Relaxed surfaces of La2GdO3 (P-3m1)

Miller indices refer to the conventional cell with roughly a = 3.5 Å, c = 8.8 Å. A slab's termination, or an adsorbate's site, needn't be the most stable one. Unless it was free, the lattice is the bulk crystal's, which may come from another functional.

A (10-12) slab (12 Gd, 24 La and 36 O atoms), relaxed in r2SCAN:
72
Lattice="7.106 0 0 0 10.8179 0 0 0 28.5707" pbc="T T F"
O 0.001 7.121 7.841
O 3.554 7.121 7.841
O 0.003 3.349 7.898
O 3.556 3.349 7.898
Gd 1.78 1.768 7.993
Gd 5.333 1.768 7.993
La 1.778 5.351 8.016
La 5.331 5.351 8.016
La 1.778 8.952 8.035
La 5.331 8.952 8.035
O 3.551 0.166 8.207
O 7.104 0.166 8.207
O 1.778 1.617 10.283
O 5.331 1.617 10.283
O 1.777 5.397 10.416
O 5.33 5.397 10.416
Gd 0.004 0.014 10.522
Gd 3.557 0.014 10.522
La 0.001 3.571 10.503
La 3.554 3.571 10.503
La 0.001 7.256 10.49
La 3.554 7.256 10.49
O 1.779 9.252 10.593
O 5.332 9.252 10.593
La 1.777 1.851 12.962
La 5.33 1.851 12.962
La 1.777 5.483 12.951
La 5.33 5.483 12.951
Gd 1.776 9.04 12.981
Gd 5.329 9.04 12.981
O 3.551 10.647 12.981
O 7.104 10.647 12.981
O 0 3.693 13.096
O 3.553 3.693 13.096
O -0.001 7.44 13.203
O 3.552 7.44 13.203
O 1.777 8.934 15.368
O 5.33 8.934 15.368
O 1.776 1.864 15.475
O 5.329 1.864 15.475
La 0 0.074 15.62
La 3.553 0.074 15.62
La 0 3.705 15.609
La 3.553 3.705 15.609
O 1.779 5.728 15.59
O 5.332 5.728 15.59
Gd 0.001 7.334 15.59
Gd 3.554 7.334 15.59
Gd 1.773 5.543 18.048
Gd 5.326 5.543 18.048
O 3.551 7.122 17.977
O 7.104 7.122 17.977
La 1.776 1.985 18.068
La 5.329 1.985 18.068
La 1.776 9.118 18.081
La 5.329 9.118 18.081
O 3.552 0.159 18.155
O 7.105 0.159 18.155
O 3.551 3.94 18.287
O 7.104 3.94 18.287
O 1.778 5.39 20.363
O 5.331 5.39 20.363
La 3.552 7.422 20.535
La 7.105 7.422 20.535
La 3.551 0.206 20.555
La 7.104 0.206 20.555
Gd 3.55 3.788 20.578
Gd 7.103 3.788 20.578
O 1.774 2.207 20.673
O 5.327 2.207 20.673
O 1.775 9.253 20.729
O 5.328 9.253 20.729

A (10-13) slab (20 Gd, 40 La and 60 O atoms, net moment 3.9 μB), relaxed in r2SCAN:
120
Lattice="7.106 0 0 0 25.6479 0 0 0 26.3128" pbc="T T F"
La 3.554 22.426 8.038
La 0 22.417 8.051
La 1.775 9.466 8.237
La 5.339 9.578 8.2
O 1.781 21.045 8.197
O 5.326 21.044 8.2
O 3.525 11.334 8.846
O 0.022 11.335 8.86
O 1.78 24.029 8.91
O 5.33 24.028 8.908
Gd 0 0.087 8.972
Gd 3.553 0.088 8.971
Gd 1.774 12.871 9.005
Gd 5.33 12.922 8.974
O 1.779 1.627 9.191
O 5.326 1.627 9.193
O 0.042 14.457 9.306
O 3.511 14.458 9.307
La 0 3.485 9.59
La 3.554 3.487 9.59
La 1.775 16.373 9.597
La 5.332 16.364 9.61
O 0.004 18.068 9.823
O 3.551 18.065 9.818
O 1.775 5.142 9.893
O 5.331 5.148 9.886
La 0.007 7.031 10.279
La 3.547 7.04 10.275
La 1.78 19.862 10.264
La 5.328 19.857 10.264
O 3.551 21.861 10.74
O 7.104 21.859 10.738
O 1.777 9.025 10.803
O 5.338 9.021 10.799
Gd 3.564 10.585 11.065
Gd 7.102 10.592 11.078
Gd 1.775 23.458 11.134
Gd 5.326 23.457 11.133
O 1.781 12.248 11.186
O 5.328 12.226 11.201
O 3.552 25.035 11.191
O 7.104 25.036 11.189
La 1.776 1.251 11.816
La 5.33 1.25 11.817
La 3.566 14.083 11.848
O 0.001 3.102 11.92
O 3.553 3.104 11.919
La 7.093 14.088 11.854
O 1.783 15.893 11.9
O 5.323 15.907 11.928
La 1.776 4.91 12.446
La 5.33 4.911 12.443
La 0.001 17.717 12.436
La 3.552 17.723 12.434
O 3.558 6.854 12.922
O 7.097 6.855 12.925
O 1.77 19.64 12.908
O 5.338 19.638 12.914
Gd 1.776 8.398 13.121
Gd 5.329 8.41 13.139
Gd 0 21.199 13.192
Gd 3.554 21.187 13.174
O 0.006 9.957 13.405
O 3.545 9.959 13.399
O 1.785 22.742 13.388
O 5.325 22.743 13.39
La 1.776 11.88 13.877
La 5.33 11.874 13.878
La 0.001 24.687 13.866
La 3.552 24.686 13.869
O 1.775 0.847 14.393
O 5.33 0.846 14.394
O 3.559 13.69 14.385
O 7.1 13.704 14.413
La 0.001 2.698 14.496
La 3.553 2.699 14.496
La 1.789 15.509 14.459
La 5.316 15.514 14.465
O 1.779 4.561 15.124
O 5.33 4.562 15.122
O 7.102 17.349 15.127
O 3.555 17.371 15.112
Gd 0.002 6.139 15.178
Gd 3.556 6.14 15.18
Gd 1.78 19.005 15.235
Gd 5.318 19.012 15.248
O 0 20.572 15.51
O 3.545 20.576 15.514
O 1.778 7.738 15.574
O 5.332 7.736 15.573
La 3.555 9.74 16.049
La 7.102 9.735 16.049
La 1.77 22.566 16.033
La 5.336 22.557 16.038
O 3.551 24.449 16.427
O 0.001 24.455 16.42
O 1.773 11.529 16.49
O 5.332 11.532 16.494
La 1.776 0.464 16.723
La 5.328 0.462 16.723
La 0.002 13.224 16.716
La 3.551 13.233 16.703
O 1.735 15.14 17.007
O 5.371 15.139 17.006
O 3.556 2.323 17.12
O 7.104 2.323 17.121
Gd 1.777 3.862 17.34
Gd 5.329 3.861 17.342
Gd 0.003 16.726 17.308
Gd 3.553 16.675 17.339
O 3.553 5.569 17.404
O 7.103 5.568 17.403
O 1.755 18.262 17.453
O 5.357 18.263 17.467
O 3.556 8.553 18.113
O 7.102 8.552 18.116
La 3.544 20.019 18.112
La 0.002 20.131 18.075
La 1.776 7.18 18.262
La 5.329 7.171 18.275

A (10-11) slab (16 Gd, 32 La and 48 O atoms, net moment 2.2 μB), relaxed in r2SCAN:
96
Lattice="7.106 0 0 0 18.8212 0 0 0 27.2752" pbc="T T F"
O 1.772 13.157 8.142
O 5.335 13.156 8.143
La 0.001 11.771 8.223
La 3.553 11.784 8.199
La 1.774 2.21 8.286
La 5.319 2.21 8.287
O 0.001 0.355 8.688
O 3.554 0.356 8.689
O 1.828 10.007 8.993
O 5.276 10.006 8.991
Gd 7.105 8.441 9.344
Gd 3.551 8.428 9.385
Gd 1.779 17.823 9.373
Gd 5.332 17.822 9.373
O 1.77 7.007 9.899
O 5.339 7.006 9.898
O 3.551 16.298 9.895
O 7.105 16.296 9.902
La 0 4.992 10.208
La 3.555 4.979 10.222
La 1.779 14.357 10.234
La 5.328 14.357 10.235
O 3.553 12.524 10.541
O 1.773 3.244 10.568
O 5.33 3.242 10.569
O 0 12.549 10.568
La 0 1.484 11.121
La 3.553 1.481 11.125
La 1.767 10.886 11.374
La 5.339 10.886 11.375
O 3.552 8.94 11.584
O 7.104 8.943 11.593
O 1.779 18.298 11.595
O 5.331 18.299 11.594
Gd 1.768 7.412 12.233
Gd 5.332 7.41 12.234
Gd 0.002 16.791 12.226
Gd 3.557 16.783 12.224
O 3.549 5.912 12.675
O 7.104 5.908 12.672
O 1.775 15.289 12.706
O 5.336 15.287 12.708
La 1.776 3.965 13.069
La 5.329 3.964 13.069
La 7.105 13.349 13.169
La 3.553 13.353 13.166
O 3.553 2.171 13.512
O 7.105 2.171 13.51
O 1.777 11.606 13.765
O 5.329 11.606 13.764
La 1.777 0.428 14.106
La 5.329 0.424 14.11
La 0 9.812 14.206
La 3.553 9.813 14.206
O 1.778 7.869 14.603
O 5.333 7.865 14.6
O 0.001 17.309 14.569
O 3.546 17.31 14.567
Gd 0.008 6.364 15.042
Gd 3.551 6.367 15.041
Gd 1.774 15.807 15.049
Gd 5.325 15.815 15.051
O 1.778 4.833 15.683
O 5.33 4.836 15.691
O 3.551 14.299 15.681
O 7.103 14.3 15.68
La 0.01 2.89 15.901
La 3.543 2.89 15.9
La 1.777 12.293 16.154
La 5.33 12.295 16.15
O 1.777 1.228 16.707
O 5.33 1.253 16.734
O 0.003 10.532 16.708
O 3.553 10.534 16.706
La 3.554 18.241 17.041
La 7.103 18.241 17.042
La 1.777 8.785 17.067
La 5.328 8.797 17.053
O 0.006 6.77 17.376
O 3.544 6.771 17.378
O 1.778 16.302 17.373
O 5.331 16.3 17.38
Gd 1.778 5.335 17.931
Gd 5.331 5.349 17.89
Gd 3.55 14.776 17.902
Gd 7.103 14.775 17.902
O 3.607 3.77 18.284
O 7.055 3.769 18.283
O 1.775 13.421 18.587
O 5.329 13.421 18.586
La 0.003 11.567 18.989
La 3.564 11.567 18.988
O 0.005 0.62 19.133
O 3.548 0.62 19.132
La 1.776 2.006 19.053
La 5.329 1.992 19.077

A (0001) slab (8 Gd, 16 La and 24 O atoms), relaxed in r2SCAN with the first 20 atoms held:
48
Lattice="6.1576 0 0 0 7.106 0 0 0 31.7166" pbc="T T F"
O 1.026 1.778 12.535
O 4.105 3.551 12.535
O 1.026 5.331 12.535
O 4.105 7.104 12.535
Gd 0 0.001 13.77
Gd 3.079 1.775 13.77
Gd 0 3.554 13.77
Gd 3.079 5.328 13.77
O 5.132 1.778 15.006
O 2.053 3.551 15.006
O 5.132 5.331 15.006
O 2.053 7.104 15.006
La 4.104 0 16.711
La 1.025 1.777 16.711
La 4.104 3.553 16.711
La 1.025 5.33 16.711
O 6.155 0 18.216
O 3.076 1.777 18.216
O 6.155 3.553 18.216
O 3.076 5.33 18.216
La 1.041 1.809 7.845
La 4.12 3.521 7.845
La 1.041 5.362 7.845
La 4.12 7.074 7.845
O 0.003 0.008 9.35
O 3.082 1.769 9.35
O 0.003 3.561 9.35
O 3.082 5.322 9.35
La 2.052 0.001 10.848
La 5.131 1.776 10.848
La 2.052 3.554 10.848
La 5.131 5.329 10.848
La 2.051 0 19.661
La 5.13 1.777 19.661
La 2.051 3.553 19.661
La 5.13 5.33 19.661
O 4.106 -0.001 21.252
O 1.027 1.777 21.252
O 4.106 3.552 21.252
O 1.027 5.33 21.252
Gd 0.001 0 22.784
Gd 3.08 1.777 22.784
Gd 0.001 3.553 22.784
Gd 3.08 5.33 22.784
O 2.053 0 23.535
O 5.132 1.777 23.535
O 2.053 3.553 23.535
O 5.132 5.33 23.535
